Relaxed point defects in TaPd2 (Immm)

Each is one defect in a periodic cell, named by the atoms that it adds and removes. Nearby atoms may have rearranged, and its site needn't be the most stable one. Unless it was free, the lattice is the bulk crystal's, which may come from another functional.

One interstitial C atom (CPd10Ta5), relaxed in r2SCAN with the lattice free:
16
Lattice="-3.9253 -0.0006 -8.788 -5.8877 -4.1954 -13.1818 0.011 0.0007 14.6413" pbc="T T T"
Pd -7.837 -2.814 -14.695
Pd -5.894 -1.434 -13.148
Pd -7.845 -2.797 -11.773
Pd -5.874 -1.405 -10.301
Pd -7.854 -2.814 -8.851
Pd -3.931 -2.786 -8.754
Pd -5.883 -1.422 -7.379
Ta -3.92 -0.012 -2.985
Pd -5.871 -1.433 -1.611
Ta -3.806 -0.012 -0.032
Pd -3.909 -2.785 2.783
Ta -0.109 -0.012 2.849
Ta -3.899 -0.012 2.894
Pd -1.966 -1.404 4.331
Ta -3.93 -0.012 5.777
C -1.952 -0.011 8.729
